Relaxed structures from a DFT study of gaseous FeCl3; name: iron trichloride

They can include metastable forms and fragments. An ion may have rearranged or come apart. Learned potentials proposed many of the starting structures.

The neutral form of FeCl3 (3 Cl and 1 Fe atoms, sextet), relaxed in ωB97X-D3(BJ):
4
pbc="F F F"
Fe 0 0.001 0
Cl -1.401 0.909 -1.31
Cl 0.242 0.737 1.975
Cl 1.159 -1.646 -0.666

The cation of FeCl3 (3 Cl and 1 Fe atoms, charge +1, quintet), relaxed in ωB97X-D3(BJ):
4
pbc="F F F"
Fe 0.067 0.136 0.289
Cl -1.165 0.444 -1.459
Cl 0.382 0.894 2.171
Cl 0.715 -1.473 -1

The anion of FeCl3 (3 Cl and 1 Fe atoms, charge -1, quintet), relaxed in ωB97X-D3(BJ):
4
pbc="F F F"
Fe -0.001 0 0
Cl -1.084 1.245 -1.509
Cl 0.077 0.648 2.139
Cl 1.008 -1.893 -0.629
